Relaxed structures: Pnma NdScO3(101) on P42/ncm AuBr(001)

1 cell of NdScO3(101) on 4 of AuBr(001), with [10-1] along [100]; the film is strained by +4.5% and +4.1% in the plane and −3.2% along its normal. The learned potential PET-MAD placed the film on the substrate, for up to three pairs of terminations. DFT then relaxed up to 6 Å on each side of the interface, with the rest of the substrate held and the rest of the film rigid, and the same atoms of each slab alone.

The interface (24 Au, 24 Br, 20 Nd, 60 O and 20 Sc atoms), relaxed in r2SCAN+rVV10:
148
Lattice="8.3673 0 0 0 8.3673 0 0 0 51.2" pbc="T T F"
Br 0.002 2.089 6.515
Br 4.186 2.089 6.515
Br 0.002 6.273 6.515
Br 4.186 6.273 6.515
Au 1.048 1.041 8.508
Au 5.231 1.041 8.508
Au 3.141 3.131 8.51
Au 7.325 3.131 8.51
Au 1.048 5.225 8.508
Au 5.231 5.225 8.508
Au 3.141 7.314 8.51
Au 7.325 7.314 8.51
Br 2.095 4.176 10.494
Br 6.278 4.176 10.494
Br 2.095 8.36 10.494
Br 6.278 8.36 10.494
Br 0 2.092 12.797
Br 4.184 2.092 12.797
Br 0 6.276 12.797
Br 4.184 6.276 12.797
Au 3.138 1.046 14.783
Au 7.321 1.046 14.783
Au 1.046 3.138 14.783
Au 5.23 3.138 14.783
Au 3.138 5.23 14.783
Au 7.321 5.23 14.783
Au 1.046 7.321 14.783
Au 5.23 7.321 14.783
Br 2.092 0 16.769
Br 6.276 0 16.769
Br 2.092 4.184 16.769
Br 6.276 4.184 16.769
Br 4.182 2.097 19.043
Br 8.361 2.1 19.124
Br 4.205 6.268 19.078
Br 8.353 6.292 19.145
Au 3.18 3.162 21.045
Au 1.039 1.042 21.104
Au 5.181 1.059 21.058
Au 7.335 3.153 21.117
Au 1.083 5.202 21.074
Au 5.252 5.237 21.086
Au 3.139 7.324 21.059
Au 7.282 7.374 21.1
Br 6.112 0.003 23.09
Br 2.276 4.257 23.068
Br 6.451 4.375 23.09
Br 1.934 8.175 23.057
O 0.067 0.627 25.163
O 0.035 3.52 25.172
Nd 1.899 2.076 25.509
Nd 6.761 2.067 25.618
O 4.325 2.071 26.167
O 2.344 4.176 26.725
O 2.346 8.336 26.738
Sc 0.229 4.254 27.039
Sc 0.232 8.254 27.03
Sc 4.304 0.075 27.108
Sc 4.297 4.063 27.12
O 8.269 6.254 27.227
O 6.444 0.364 27.382
O 0.478 2.071 27.43
O 6.433 3.775 27.389
O 4.467 6.25 27.525
Nd 2.262 6.26 28.673
Nd 6.469 6.263 28.736
O 4.044 0.593 28.961
O 4.013 3.534 28.976
O 0.808 8.065 29.049
O 0.826 4.447 29.054
Nd 6.197 2.078 29.185
Nd 1.977 2.055 29.259
O 8.186 2.084 30.44
O 6.373 4.638 30.48
O 6.397 7.856 30.543
O 3.75 6.277 30.648
Sc 0.114 4.164 30.934
Sc 4.294 4.163 30.933
Sc 0.112 8.344 30.931
Sc 4.295 8.345 30.931
O 4.845 2.043 31.217
O 2.217 0.445 31.284
O 2.169 3.767 31.372
O 0.319 6.244 31.534
Nd 6.423 6.21 32.584
Nd 2.377 6.242 32.697
O 8.091 0.576 32.86
O 7.883 3.76 32.873
O 4.723 4.563 32.88
O 4.524 7.746 32.892
Nd 1.865 2.08 33.06
Nd 6.185 2.11 33.169
O 3.93 2.078 34.218
O 2.07 4.568 34.386
O 7.769 6.277 34.536
O 2.026 7.887 34.466
Sc 4.133 4.164 34.822
Sc 8.313 4.163 34.821
Sc 4.131 8.344 34.82
Sc 8.314 8.345 34.819
O 0.497 2.043 35.105
O 6.236 0.445 35.172
O 6.188 3.767 35.261
O 4.338 6.244 35.423
Nd 2.074 6.21 36.473
Nd 6.395 6.242 36.586
O 3.743 0.576 36.749
O 3.534 3.76 36.762
O 0.374 4.563 36.769
O 0.175 7.746 36.78
Nd 5.884 2.08 36.948
Nd 1.836 2.11 37.058
O 7.948 2.078 38.106
O 6.089 4.568 38.274
O 3.42 6.277 38.425
O 6.045 7.887 38.354
Sc 3.964 4.163 38.71
Sc 8.152 4.164 38.711
Sc 3.965 8.345 38.708
Sc 8.149 8.344 38.708
O 4.515 2.043 38.994
O 1.887 0.445 39.06
O 1.839 3.767 39.149
O 0.025 6.247 39.211
Nd 1.998 6.24 40.504
Nd 6.277 6.27 40.488
O 7.625 0.319 40.637
O 7.576 3.83 40.637
O 4.23 4.737 40.689
O 4.2 7.764 40.701
Nd 1.717 2.07 40.937
Nd 6.032 2.066 40.971
O 3.798 2.069 42.172
O 7.839 6.254 42.28
O 1.835 4.503 42.358
O 1.831 8.004 42.369
Sc 3.968 4.223 42.547
Sc 3.959 8.282 42.548
O 8.343 2.074 42.574
Sc 8.05 0.085 42.71
Sc 8.04 4.059 42.705
O 5.937 4.168 42.932
O 5.941 8.332 42.899
O 3.947 6.247 43.532
Nd 1.521 6.251 44.161
Nd 6.372 6.254 44.267
O 8.202 4.83 44.583
O 8.201 7.679 44.587

The strained slab of Pnma NdScO3(101) alone (20 Nd, 60 O and 20 Sc atoms), relaxed in r2SCAN+rVV10:
100
Lattice="8.3673 0 0 0 8.3673 0 0 0 33.6" pbc="T T F"
O 0.098 0.64 7.119
O 0.097 3.519 7.125
Nd 1.916 2.08 7.487
Nd 6.819 2.081 7.62
O 4.371 2.078 8.104
O 2.387 4.175 8.721
O 2.385 8.351 8.728
Sc 0.276 4.274 8.989
Sc 0.272 8.247 8.979
Sc 4.346 0.08 9.093
Sc 4.34 4.072 9.105
O 8.301 6.26 9.166
O 6.483 0.376 9.362
O 0.516 2.076 9.394
O 6.477 3.778 9.365
O 4.516 6.257 9.51
Nd 2.299 6.267 10.658
Nd 6.537 6.268 10.718
O 4.078 0.604 10.94
O 4.052 3.533 10.956
O 0.834 4.476 11.025
O 0.816 8.051 11.018
Nd 2.014 2.059 11.229
Nd 6.239 2.084 11.17
O 8.232 2.09 12.413
O 6.411 4.641 12.459
O 6.434 7.865 12.523
O 3.788 6.282 12.627
Sc 0.151 4.17 12.913
Sc 4.331 4.169 12.912
Sc 0.149 8.35 12.911
Sc 4.332 8.351 12.91
O 4.883 2.049 13.196
O 2.255 0.451 13.263
O 2.206 3.773 13.351
O 0.356 6.25 13.513
Nd 6.46 6.216 14.564
Nd 2.414 6.248 14.676
O 8.129 0.581 14.84
O 7.92 3.765 14.852
O 4.76 4.569 14.86
O 4.561 7.751 14.871
Nd 1.902 2.086 15.039
Nd 6.222 2.116 15.149
O 3.967 2.083 16.197
O 2.107 4.574 16.365
O 2.063 7.893 16.445
O 7.806 6.282 16.515
Sc 4.17 4.17 16.802
Sc 8.35 4.169 16.801
Sc 4.168 8.35 16.799
Sc 8.351 8.351 16.799
O 0.534 2.049 17.085
O 6.273 0.451 17.151
O 6.225 3.773 17.24
O 4.375 6.25 17.402
Nd 2.111 6.216 18.452
Nd 6.433 6.248 18.565
O 3.78 0.581 18.728
O 3.571 3.765 18.741
O 0.411 4.569 18.748
O 0.212 7.751 18.759
Nd 5.921 2.086 18.928
Nd 1.873 2.116 19.037
O 7.985 2.083 20.086
O 6.126 4.574 20.254
O 6.082 7.893 20.334
O 3.458 6.282 20.404
Sc 4.001 4.169 20.689
Sc 8.189 4.17 20.69
Sc 8.187 8.35 20.688
Sc 4.002 8.351 20.687
O 1.925 0.451 21.04
O 4.553 2.049 20.973
O 1.876 3.773 21.128
O 0.062 6.253 21.19
Nd 2.035 6.246 22.483
Nd 6.314 6.276 22.467
O 7.662 0.325 22.616
O 7.613 3.836 22.616
O 4.268 4.743 22.668
O 4.237 7.769 22.68
Nd 1.754 2.076 22.916
Nd 6.069 2.071 22.95
O 3.835 2.075 24.152
O 1.872 4.508 24.338
O 7.876 6.26 24.26
O 1.868 8.009 24.348
Sc 4.005 4.229 24.526
Sc 3.996 8.288 24.528
O 0.013 2.079 24.554
Sc 8.088 0.091 24.689
Sc 8.077 4.064 24.684
O 5.974 4.174 24.912
O 5.979 8.338 24.879
O 3.984 6.253 25.511
Nd 1.558 6.256 26.14
Nd 6.41 6.26 26.247
O 8.239 4.836 26.562
O 8.239 7.685 26.566

The interface (24 Au, 24 Br, 20 Nd, 60 O and 20 Sc atoms), relaxed in r2SCAN+rVV10:
148
Lattice="8.3673 0 0 0 8.3673 0 0 0 50.4" pbc="T T F"
Br 0.002 2.089 6.676
Br 4.186 2.089 6.676
Br 0.002 6.273 6.676
Br 4.186 6.273 6.676
Au 1.048 1.041 8.669
Au 5.231 1.041 8.669
Au 3.141 3.131 8.671
Au 7.325 3.131 8.671
Au 1.048 5.225 8.669
Au 5.231 5.225 8.669
Au 3.141 7.314 8.671
Au 7.325 7.314 8.671
Br 2.095 4.176 10.655
Br 6.278 4.176 10.655
Br 2.095 8.36 10.655
Br 6.278 8.36 10.655
Br 0 2.092 12.957
Br 4.184 2.092 12.957
Br 0 6.276 12.957
Br 4.184 6.276 12.957
Au 3.138 1.046 14.944
Au 7.321 1.046 14.944
Au 1.046 3.138 14.944
Au 5.23 3.138 14.944
Au 3.138 5.23 14.944
Au 7.321 5.23 14.944
Au 1.046 7.321 14.944
Au 5.23 7.321 14.944
Br 2.092 0 16.93
Br 6.276 0 16.93
Br 2.092 4.184 16.93
Br 6.276 4.184 16.93
Br 3.916 6.435 19.215
Br 0.049 6.076 19.318
Br 0.037 1.909 19.428
Br 4.063 2.134 19.399
Au 4.979 5.351 21.151
Au 7.301 7.178 21.214
Au 5.125 0.98 21.304
Au 7.298 3.027 21.325
Au 2.946 7.381 21.346
Au 3.024 3.165 21.416
Au 1 5.138 21.441
Au 0.975 0.974 21.55
Br 6.056 4.25 23.036
Br 6.234 8.191 23.174
Br 2.123 4.312 23.538
Br 2.182 0.111 23.579
O 7.242 2.321 24.537
Nd 0.583 2.292 25.791
Nd 5.432 2.302 25.821
O 4.304 0.291 25.864
O 4.308 4.316 25.865
O 7.525 5.054 25.985
O 7.538 7.948 25.987
Nd 0.923 6.49 26.133
Nd 5.468 6.483 26.197
O 3.132 6.486 27.248
O 1.373 0.688 27.41
O 1.366 3.906 27.399
O 7.149 2.303 27.482
Sc 3.425 0.179 27.682
Sc 3.423 4.424 27.682
Sc 7.602 0.112 27.922
Sc 7.595 4.492 27.911
O 3.877 2.298 28.187
O 5.598 4.94 28.249
O 8.336 6.484 28.24
O 5.598 8.034 28.241
Nd 1.48 2.309 29.406
Nd 5.792 2.299 29.616
O 2.991 4.864 29.727
O 2.99 8.091 29.746
O 8.013 0.818 29.798
O 7.992 3.787 29.795
Nd 5.182 6.496 29.958
Nd 1.276 6.476 30.127
O 7.302 6.49 31.103
O 5.443 0.613 31.271
O 2.774 2.322 31.421
O 5.399 3.932 31.351
Sc 3.318 0.208 31.706
Sc 7.505 0.209 31.707
Sc 3.319 4.39 31.704
Sc 7.503 4.389 31.705
O 3.869 6.455 31.99
O 1.241 4.857 32.057
O 1.193 8.179 32.145
O 7.71 2.289 32.307
Nd 5.447 2.256 33.358
Nd 1.4 2.287 33.47
O 7.115 4.988 33.634
O 6.907 8.172 33.647
O 3.746 0.608 33.654
O 3.547 3.791 33.665
Nd 0.889 6.493 33.833
Nd 5.208 6.522 33.943
O 2.953 6.49 34.991
O 1.094 0.613 35.159
O 1.05 3.932 35.239
O 6.793 2.322 35.309
Sc 3.157 0.209 35.595
Sc 7.337 0.208 35.595
Sc 3.155 4.389 35.593
Sc 7.338 4.39 35.593
O 5.26 4.857 35.945
O 7.888 6.455 35.879
O 5.212 8.179 36.034
O 3.361 2.289 36.196
Nd 1.098 2.256 37.246
Nd 5.419 2.287 37.359
O 7.765 0.608 37.542
O 2.766 4.988 37.522
O 2.558 8.172 37.535
O 7.566 3.791 37.553
Nd 4.907 6.493 37.721
Nd 0.86 6.522 37.831
O 6.972 6.49 38.88
O 5.109 0.677 39.19
O 2.378 2.322 39.197
O 5.099 3.925 39.233
Sc 7.224 4.357 39.445
Sc 7.228 0.241 39.47
Sc 2.973 0.272 39.513
Sc 2.972 4.356 39.488
O 0.915 4.9 39.778
O 3.63 6.523 39.81
O 0.921 8.109 39.878
O 7.427 2.285 39.997
Nd 5.242 2.332 41.333
O 6.921 4.798 41.428
O 6.901 8.137 41.432
O 3.184 0.909 41.495
Nd 0.923 2.285 41.492
O 3.156 3.751 41.472
Nd 0.592 6.481 41.663
Nd 5.184 6.468 41.701
O 2.87 6.481 42.801
O 7.064 2.288 42.953
O 0.941 0.388 43.124
O 0.94 4.188 43.138
Sc 2.984 0.047 43.21
Sc 2.973 4.548 43.214
O 5 0.111 43.422
Sc 7.087 0.212 43.36
O 4.998 4.43 43.386
Sc 7.103 4.368 43.36
O 7.306 6.469 43.483

The strained slab of Pnma NdScO3(101) alone (20 Nd, 60 O and 20 Sc atoms), relaxed in r2SCAN+rVV10:
100
Lattice="8.3673 0 0 0 8.3673 0 0 0 32" pbc="T T F"
O 8.079 2.323 6.74
Nd 5.926 2.062 7.549
Nd 1.627 2.305 7.691
O 4.215 0.401 7.819
O 3.89 3.596 7.774
O 7.331 5.205 7.928
O 7.214 8.075 7.96
Nd 0.776 6.599 8.162
Nd 5.437 6.611 8.224
O 3.066 6.407 9.057
O 1.312 0.593 9.29
O 1.272 3.864 9.353
O 6.875 2.294 9.595
Sc 3.414 4.346 9.581
Sc 3.389 0.162 9.696
Sc 7.499 4.362 9.753
Sc 7.532 0.232 9.898
O 5.449 4.912 10.111
O 8.217 6.516 10.172
O 5.493 8.017 10.235
O 3.591 2.201 10.346
Nd 1.385 2.372 11.426
Nd 5.574 2.268 11.594
O 7.926 3.902 11.725
O 2.887 4.788 11.678
O 2.936 7.951 11.708
O 7.956 0.807 11.777
Nd 5.095 6.43 11.926
Nd 1.15 6.396 12.072
O 7.208 6.452 13.07
O 5.349 0.575 13.238
O 5.304 3.895 13.318
O 2.68 2.284 13.389
Sc 3.224 0.17 13.674
Sc 7.411 0.172 13.675
Sc 3.225 4.352 13.672
Sc 7.409 4.352 13.672
O 1.147 4.82 14.024
O 3.775 6.418 13.958
O 1.099 8.142 14.113
O 7.616 2.251 14.275
Nd 5.353 2.218 15.325
Nd 1.306 2.249 15.438
O 3.652 0.57 15.621
O 3.453 3.753 15.633
O 7.021 4.95 15.601
O 6.812 8.134 15.614
Nd 0.795 6.455 15.801
Nd 5.114 6.485 15.91
O 2.859 6.452 16.959
O 1 0.575 17.127
O 0.956 3.895 17.207
O 6.699 2.284 17.277
Sc 3.062 0.172 17.563
Sc 7.242 0.17 17.562
Sc 3.061 4.352 17.561
Sc 7.244 4.352 17.561
O 7.794 6.418 17.846
O 5.166 4.82 17.913
O 5.117 8.142 18.001
O 3.267 2.251 18.163
Nd 1.004 2.218 19.214
Nd 5.325 2.249 19.326
O 7.671 0.57 19.51
O 7.472 3.753 19.521
O 2.672 4.95 19.49
O 2.464 8.134 19.503
Nd 4.813 6.455 19.689
Nd 0.766 6.485 19.799
O 6.878 6.452 20.847
O 5.015 0.64 21.158
O 2.284 2.285 21.164
O 5.005 3.888 21.201
Sc 7.133 0.203 21.437
Sc 7.13 4.32 21.413
Sc 2.879 0.234 21.48
Sc 2.878 4.319 21.455
O 0.82 4.862 21.746
O 3.536 6.485 21.778
O 0.827 8.072 21.846
O 7.333 2.247 21.965
Nd 5.147 2.294 23.3
O 3.062 3.713 23.44
O 6.827 4.76 23.396
O 6.807 8.1 23.399
O 3.09 0.872 23.462
Nd 0.829 2.247 23.459
Nd 0.497 6.444 23.631
Nd 5.09 6.431 23.668
O 2.776 6.444 24.768
O 6.97 2.25 24.921
O 0.846 0.351 25.092
O 0.846 4.151 25.106
Sc 2.89 0.009 25.178
Sc 2.878 4.51 25.181
Sc 6.992 0.175 25.328
Sc 7.009 4.33 25.328
O 4.906 0.073 25.39
O 4.904 4.393 25.354
O 7.212 6.432 25.451

The interface (24 Au, 24 Br, 20 Nd, 60 O and 20 Sc atoms), relaxed in r2SCAN+rVV10:
148
Lattice="8.3673 0 0 0 8.3673 0 0 0 51.2" pbc="T T F"
Br 0.002 2.089 6.652
Br 4.186 2.089 6.652
Br 0.002 6.273 6.652
Br 4.186 6.273 6.652
Au 1.048 1.041 8.645
Au 5.231 1.041 8.645
Au 3.141 3.131 8.647
Au 7.325 3.131 8.647
Au 1.048 5.225 8.645
Au 5.231 5.225 8.645
Au 3.141 7.314 8.647
Au 7.325 7.314 8.647
Br 2.095 4.176 10.631
Br 6.278 4.176 10.631
Br 2.095 8.36 10.631
Br 6.278 8.36 10.631
Br 0 2.092 12.933
Br 4.184 2.092 12.933
Br 0 6.276 12.933
Br 4.184 6.276 12.933
Au 3.138 1.046 14.919
Au 7.321 1.046 14.919
Au 1.046 3.138 14.919
Au 5.23 3.138 14.919
Au 3.138 5.23 14.919
Au 7.321 5.23 14.919
Au 1.046 7.321 14.919
Au 5.23 7.321 14.919
Br 2.092 0 16.906
Br 6.276 0 16.906
Br 2.092 4.184 16.906
Br 6.276 4.184 16.906
Br 4.343 1.995 19.185
Br 0.028 2.111 19.208
Br 4.264 6.26 19.217
Br 8.338 6.378 19.254
Au 3.306 3.172 21.096
Au 1.152 1.103 21.171
Au 7.422 3.218 21.197
Au 1.138 5.311 21.153
Au 5.352 5.281 21.226
Au 3.248 7.389 21.171
Au 5.357 1.086 21.281
Au 7.376 7.435 21.292
Br 2.331 4.287 23.051
Br 2.303 0.161 23.162
Br 6.554 4.386 23.227
Br 6.463 0.221 23.366
O 1.169 4.867 25.518
O 3.55 3.001 25.582
O 3.556 6.704 25.579
Sc 1.45 2.719 25.687
Sc 1.449 6.954 25.673
Sc 5.574 2.932 25.806
Sc 5.577 6.748 25.797
O 7.624 2.551 25.977
O 7.629 7.13 26.002
O 1.569 0.671 26.087
O 5.745 4.838 26.344
Nd 3.367 4.853 27.251
Nd 7.994 4.85 27.34
Nd 7.54 0.66 27.542
O 5.31 2.013 27.502
O 5.311 7.596 27.518
O 1.659 3.23 27.577
O 1.68 6.505 27.583
Nd 3.283 0.62 27.794
O 1.056 0.673 28.968
O 7.59 3.265 29.118
O 4.821 4.792 29.184
O 7.6 6.381 29.203
Sc 1.279 2.72 29.509
Sc 5.547 2.701 29.46
Sc 1.29 6.947 29.534
Sc 5.546 6.948 29.487
O 6.211 0.622 29.753
O 3.399 2.219 29.8
O 3.421 7.459 29.779
O 1.593 4.848 30.034
Nd 7.639 4.791 31.131
Nd 3.593 4.822 31.244
O 0.732 2.34 31.42
O 5.939 3.143 31.427
O 5.74 6.326 31.438
O 0.94 7.523 31.407
Nd 3.081 0.661 31.606
Nd 7.401 0.691 31.716
O 5.146 0.658 32.764
O 3.286 3.148 32.932
O 3.242 6.468 33.012
O 0.618 4.857 33.083
Sc 1.161 2.743 33.368
Sc 5.349 2.745 33.369
Sc 1.163 6.925 33.366
Sc 5.347 6.925 33.366
O 1.713 0.624 33.652
O 7.452 7.393 33.718
O 7.404 2.347 33.807
O 5.554 4.824 33.969
Nd 3.29 4.791 35.019
Nd 7.611 4.822 35.132
O 4.75 2.34 35.308
O 1.59 3.143 35.316
O 1.391 6.326 35.327
O 4.959 7.523 35.295
Nd 7.1 0.661 35.495
Nd 3.052 0.691 35.604
O 0.797 0.658 36.653
O 7.305 3.148 36.821
O 7.261 6.468 36.901
O 4.636 4.857 36.971
Sc 1 2.745 37.257
Sc 5.18 2.743 37.256
Sc 0.998 6.925 37.255
Sc 5.181 6.925 37.255
O 5.731 0.624 37.541
O 3.103 7.393 37.607
O 3.055 2.347 37.696
O 1.205 4.824 37.858
Nd 7.221 4.84 38.939
Nd 3.305 4.822 39.072
O 0.56 2.161 39.203
O 5.505 3.159 39.238
O 0.596 7.504 39.204
O 5.495 6.507 39.254
Nd 2.789 0.651 39.375
Nd 7.066 0.642 39.552
O 2.94 3.263 40.845
O 0.245 4.831 40.807
O 2.946 6.396 40.84
O 4.668 0.647 40.904
Sc 0.929 2.816 41.11
Sc 0.94 6.852 41.119
Sc 5.13 2.767 41.323
Sc 5.129 6.891 41.322
O 1.378 0.646 41.586
O 7.173 2.267 41.573
O 5.438 4.827 41.635
O 7.185 7.391 41.583
Nd 3.072 4.83 42.9
Nd 7.583 4.838 42.918
O 0.923 3.353 43.079
O 0.963 6.282 43.078
O 4.377 2.708 43.232
O 4.378 6.945 43.234
Nd 3.211 0.642 43.284
Nd 8.033 0.666 43.289
O 1.361 0.643 44.486

The strained slab of Pnma NdScO3(101) alone (20 Nd, 60 O and 20 Sc atoms), relaxed in r2SCAN+rVV10:
100
Lattice="8.3673 0 0 0 8.3673 0 0 0 32" pbc="T T F"
O 1.267 4.861 6.506
O 3.638 2.977 6.605
O 3.637 6.777 6.622
Sc 1.556 2.758 6.674
Sc 1.541 6.955 6.668
Sc 5.649 2.94 6.862
Sc 5.656 6.756 6.857
O 7.686 2.562 6.961
O 7.688 7.153 6.957
O 1.622 0.675 7.063
O 5.812 4.849 7.365
Nd 3.435 4.861 8.3
Nd 8.086 4.85 8.344
Nd 7.66 0.674 8.517
O 5.399 2.008 8.53
O 1.739 3.227 8.581
O 1.735 6.509 8.581
O 5.416 7.619 8.553
Nd 3.353 0.621 8.762
O 1.155 0.677 9.965
O 7.687 3.27 10.124
O 4.909 4.795 10.2
O 7.695 6.381 10.215
Sc 1.378 2.723 10.522
Sc 5.642 2.692 10.482
Sc 1.383 6.957 10.545
Sc 5.646 6.97 10.509
O 6.308 0.63 10.781
O 3.49 2.23 10.815
O 3.51 7.46 10.776
O 1.703 4.854 11.026
Nd 7.743 4.797 12.145
Nd 3.697 4.829 12.257
O 0.836 2.346 12.434
O 6.043 3.15 12.441
O 1.044 7.529 12.421
O 5.844 6.332 12.452
Nd 3.185 0.667 12.62
Nd 7.505 0.697 12.73
O 5.25 0.664 13.778
O 3.39 3.154 13.946
O 3.346 6.474 14.026
O 0.722 4.863 14.097
Sc 1.266 2.749 14.382
Sc 5.453 2.751 14.383
Sc 1.267 6.931 14.38
Sc 5.451 6.931 14.38
O 1.817 0.63 14.666
O 7.556 7.399 14.732
O 7.508 2.353 14.821
O 5.658 4.83 14.983
Nd 3.394 4.797 16.033
Nd 7.715 4.829 16.146
O 4.854 2.346 16.322
O 1.694 3.15 16.329
O 1.495 6.332 16.34
O 5.063 7.529 16.309
Nd 7.204 0.667 16.509
Nd 3.156 0.697 16.618
O 0.901 0.664 17.667
O 7.409 3.154 17.835
O 7.365 6.474 17.915
O 4.74 4.863 17.985
Sc 5.284 2.749 18.27
Sc 1.104 2.751 18.271
Sc 1.102 6.931 18.269
Sc 5.285 6.931 18.268
O 5.835 0.63 18.554
O 3.207 7.399 18.621
O 3.159 2.353 18.709
O 1.309 4.83 18.871
Nd 7.325 4.846 19.952
Nd 3.409 4.828 20.086
O 0.664 2.167 20.218
O 0.7 7.51 20.218
O 5.609 3.166 20.252
O 5.599 6.513 20.268
Nd 2.893 0.657 20.388
Nd 7.17 0.648 20.566
O 0.349 4.837 21.821
O 4.772 0.653 21.918
O 3.044 3.269 21.858
O 3.05 6.402 21.854
Sc 1.033 2.822 22.124
Sc 1.044 6.858 22.133
Sc 5.234 2.773 22.337
Sc 5.233 6.897 22.335
O 1.482 0.652 22.6
O 7.277 2.273 22.587
O 5.542 4.833 22.649
O 7.289 7.398 22.597
Nd 3.176 4.836 23.913
Nd 7.688 4.844 23.932
O 1.027 3.359 24.093
O 1.067 6.288 24.091
O 4.481 2.714 24.246
O 4.482 6.951 24.248
Nd 3.315 0.648 24.298
Nd 8.137 0.672 24.303
O 1.465 0.65 25.5
